Relaxed crystal structures

Ta2Au2Ge (I4/mmm), relaxed in r2SCAN:
{"group": "I4/mmm", "cell": {"a": 2.816, "c": 23.381}, "sites": [["Ta", "4e", 0, 0, 0.2982], ["Au", "4e", 0, 0, 0.1107], ["Ge", "2a", 0, 0, 0]]}

Ta2Au2Ge (I4/mmm), relaxed in r2SCAN:
{"group": "I4/mmm", "cell": {"a": 2.953, "c": 19.407}, "sites": [["Ta", "4e", 0, 0, 0.4047], ["Au", "4e", 0, 0, 0.1945], ["Ge", "2a", 0, 0, 0]]}

Ta2Au2Ge (P4/n), relaxed in r2SCAN:
{"group": "P4/n", "origin": 2, "cell": {"a": 6.637, "c": 19.707}, "sites": [["Ge", "2c", 0.25, 0.25, 0.0007], ["Ta", "8g", 0.4128, 0.912, 0.0594], ["Ta", "2c", 0.25, 0.25, 0.1564], ["Ta", "2c", 0.25, 0.25, 0.8492], ["Ge", "8g", 0.6138, 0.116, 0.1519], ["Ta", "8g", 0.4186, 0.9071, 0.2429], ["Au", "8g", 0.4417, 0.6329, 0.3482], ["Au", "2c", 0.25, 0.25, 0.311], ["Au", "8g", 0.9559, 0.1524, 0.4506], ["Au", "2c", 0.25, 0.25, 0.5562]]}

Ta2Au2Ge (P4/mbm), relaxed in r2SCAN:
{"group": "P4/mbm", "cell": {"a": 6.658, "c": 4.069}, "sites": [["Ta", "4h", 0.157, 0.657, 0.5], ["Au", "4g", 0.3588, 0.8588, 0], ["Ge", "2a", 0, 0, 0]]}

Ta2Au2Ge (P4/m), relaxed in r2SCAN:
{"group": "P4/m", "cell": {"a": 6.628, "c": 31.619}, "sites": [["Ta", "1a", 0, 0, 0], ["Ta", "1c", 0.5, 0.5, 0], ["Ge", "4j", 0.1357, 0.6357, 0], ["Ta", "8l", 0.3386, 0.839, 0.0582], ["Ge", "2g", 0, 0, 0.0951], ["Ge", "2h", 0.5, 0.5, 0.095], ["Ta", "8l", 0.1619, 0.6622, 0.132], ["Ta", "2g", 0, 0, 0.1918], ["Ta", "2h", 0.5, 0.5, 0.1892], ["Ge", "8l", 0.3632, 0.8655, 0.19], ["Ta", "8l", 0.168, 0.6541, 0.2468], ["Au", "2g", 0, 0, 0.2872], ["Au", "8l", 0.187, 0.3791, 0.3126], ["Au", "8l", 0.7067, 0.902, 0.3776], ["Au", "2h", 0.5, 0.5, 0.3719], ["Au", "8l", 0.2104, 0.3927, 0.4391], ["Ta", "2g", 0, 0, 0.439], ["Au", "4k", 0.6994, 0.9063, 0.5]]}

Ta2Au2Ge (Cmcm), relaxed in r2SCAN:
{"group": "Cmcm", "cell": {"a": 3.427, "b": 27.502, "c": 3.66}, "sites": [["Ge", "4c", 0, 0.4711, 0.25], ["Ta", "4c", 0, 0.0622, 0.25], ["Ta", "4c", 0, 0.3777, 0.25], ["Au", "4c", 0, 0.1704, 0.25], ["Au", "4c", 0, 0.2764, 0.25]]}

Ta2Au2Ge (P1), relaxed in r2SCAN:
{"group": "P1", "cell": {"a": 6.638, "b": 6.633, "c": 31.451, "alpha": 89.87, "beta": 89.92, "gamma": 89.87}, "sites": [["Ta", "1a", 0, 0, 0], ["Ta", "1a", 0.4999, 0.4999, 0], ["Ge", "1a", 0.1356, 0.6354, 0], ["Ge", "1a", 0.3645, 0.1357, -0.0002], ["Ge", "1a", 0.8641, 0.3647, -0.0001], ["Ge", "1a", 0.6356, 0.8638, 0], ["Ta", "1a", 0.3377, 0.8383, 0.0584], ["Ta", "1a", 0.1614, 0.3374, 0.0584], ["Ta", "1a", 0.6608, 0.1608, 0.0584], ["Ta", "1a", 0.8387, 0.6609, 0.0587], ["Ta", "1a", 0.3387, 0.8391, 0.9415], ["Ta", "1a", 0.1616, 0.3391, 0.9413], ["Ta", "1a", 0.6621, 0.1616, 0.9414], ["Ta", "1a", 0.8391, 0.6624, 0.9414], ["Ge", "1a", -0.0009, -0.0011, 0.0956], ["Ge", "1a", 0.4995, 0.5, 0.0954], ["Ge", "1a", 0.0007, 0.001, 0.9043], ["Ge", "1a", 0.5007, 0.5008, 0.9045], ["Ta", "1a", 0.1616, 0.6623, 0.1324], ["Ta", "1a", 0.3381, 0.1589, 0.1318], ["Ta", "1a", 0.8361, 0.3344, 0.1321], ["Ta", "1a", 0.662, 0.8384, 0.1329], ["Ta", "1a", 0.1622, 0.6643, 0.8675], ["Ta", "1a", 0.3378, 0.1625, 0.8676], ["Ta", "1a", 0.8399, 0.3385, 0.8675], ["Ta", "1a", 0.6641, 0.8402, 0.8676], ["Ta", "1a", -0.0029, -0.0055, 0.1934], ["Ta", "1a", 0.4967, 0.5014, 0.1896], ["Ta", "1a", 0.0014, 0.002, 0.8067], ["Ta", "1a", 0.5014, 0.5018, 0.8108], ["Ge", "1a", 0.3661, 0.8657, 0.1917], ["Ge", "1a", 0.1376, 0.3614, 0.1892], ["Ge", "1a", 0.6272, 0.1386, 0.1921], ["Ge", "1a", 0.8618, 0.627, 0.1907], ["Ge", "1a", 0.3698, 0.8638, 0.8091], ["Ge", "1a", 0.1395, 0.3702, 0.8091], ["Ge", "1a", 0.6329, 0.14, 0.8091], ["Ge", "1a", 0.8633, 0.6338, 0.8091], ["Ta", "1a", 0.1603, 0.6573, 0.2463], ["Ta", "1a", 0.3085, 0.1554, 0.251], ["Ta", "1a", 0.8553, 0.3217, 0.2471], ["Ta", "1a", 0.6734, 0.8409, 0.2476], ["Ta", "1a", 0.1552, 0.6757, 0.7522], ["Ta", "1a", 0.3278, 0.1551, 0.7521], ["Ta", "1a", 0.8485, 0.3294, 0.7522], ["Ta", "1a", 0.6756, 0.85, 0.7521], ["Ta", "1a", -0.0004, 0.0006, 0.3024], ["Ta", "1a", 0.0019, 0.0025, 0.6968], ["Au", "1a", 0.8353, 0.6069, 0.3101], ["Au", "1a", 0.6104, 0.1999, 0.3095], ["Au", "1a", 0.3848, 0.8029, 0.3102], ["Au", "1a", 0.1968, 0.3903, 0.6875], ["Au", "1a", 0.6149, 0.1967, 0.6877], ["Au", "1a", 0.8081, 0.6154, 0.6875], ["Au", "1a", 0.3901, 0.8083, 0.6876], ["Au", "1a", 0.7082, 0.8982, 0.3718], ["Au", "1a", 0.1102, 0.7122, 0.3736], ["Au", "1a", 0.289, 0.132, 0.3645], ["Au", "1a", 0.9095, 0.3003, 0.3684], ["Au", "1a", 0.5043, 0.5082, 0.3679], ["Au", "1a", 0.7096, 0.9032, 0.624], ["Au", "1a", 0.1034, 0.7104, 0.624], ["Au", "1a", 0.2959, 0.1036, 0.6239], ["Au", "1a", 0.9023, 0.2971, 0.6241], ["Au", "1a", 0.5032, 0.5032, 0.6268], ["Au", "1a", 0.2069, 0.4062, 0.4335], ["Au", "1a", 0.5973, 0.2056, 0.4319], ["Au", "1a", 0.8048, 0.5994, 0.4344], ["Au", "1a", 0.4077, 0.8077, 0.4341], ["Au", "1a", 0.0063, 0.0138, 0.4343], ["Au", "1a", 0.204, 0.4081, 0.5611], ["Au", "1a", 0.6001, 0.2046, 0.5612], ["Au", "1a", 0.8029, 0.6019, 0.5609], ["Au", "1a", 0.4075, 0.8028, 0.561], ["Au", "1a", 0.0032, 0.0045, 0.5592], ["Au", "1a", 0.7046, 0.9077, 0.4967], ["Au", "1a", 0.1038, 0.7058, 0.497], ["Au", "1a", 0.3054, 0.1042, 0.4974], ["Au", "1a", 0.9035, 0.3061, 0.4973], ["Au", "1a", 0.5039, 0.5033, 0.4975]]}

Ta2Au2Ge (P21/m), relaxed in r2SCAN:
{"group": "P2_1/m", "cell": {"a": 6.799, "b": 3.572, "c": 28.187, "beta": 91.27}, "sites": [["Ta", "2e", 0.0419, 0.25, 0.0498], ["Ta", "2e", 0.1204, 0.25, 0.8651], ["Ta", "2e", 0.1063, 0.25, 0.2882], ["Ta", "2e", 0.215, 0.25, 0.1749], ["Ta", "2e", 0.5549, 0.25, 0.0958], ["Ta", "2e", 0.6045, 0.25, 0.7442], ["Ta", "2e", 0.6377, 0.25, 0.9826], ["Ta", "2e", 0.7251, 0.25, 0.2142], ["Au", "2e", 0.0349, 0.25, 0.5404], ["Au", "2e", 0.2192, 0.25, 0.701], ["Au", "2e", 0.2752, 0.25, 0.4387], ["Au", "2e", 0.4177, 0.25, 0.5911], ["Au", "2e", 0.4918, 0.25, 0.3295], ["Au", "2e", 0.6577, 0.25, 0.4849], ["Au", "2e", 0.8056, 0.25, 0.6385], ["Au", "2e", 0.8823, 0.25, 0.3779], ["Ge", "2e", 0.2449, 0.25, 0.9562], ["Ge", "2e", 0.4837, 0.25, 0.8321], ["Ge", "2e", 0.7577, 0.25, 0.8968], ["Ge", "2e", 0.9806, 0.25, 0.7766]]}

Ta7Ge4 (C2/m), relaxed in r2SCAN:
{"group": "C2/m", "cell": {"a": 15.751, "b": 3.532, "c": 6.79, "beta": 103.66}, "sites": [["Ta", "2a", 0, 0, 0], ["Ta", "4i", 0.2173, 0, 0.6224], ["Ta", "4i", 0.573, 0, 0.3582], ["Ta", "4i", 0.6605, 0, 0.9135], ["Ge", "4i", 0.1687, 0, 0.205], ["Ge", "4i", 0.0593, 0, 0.6678]]}
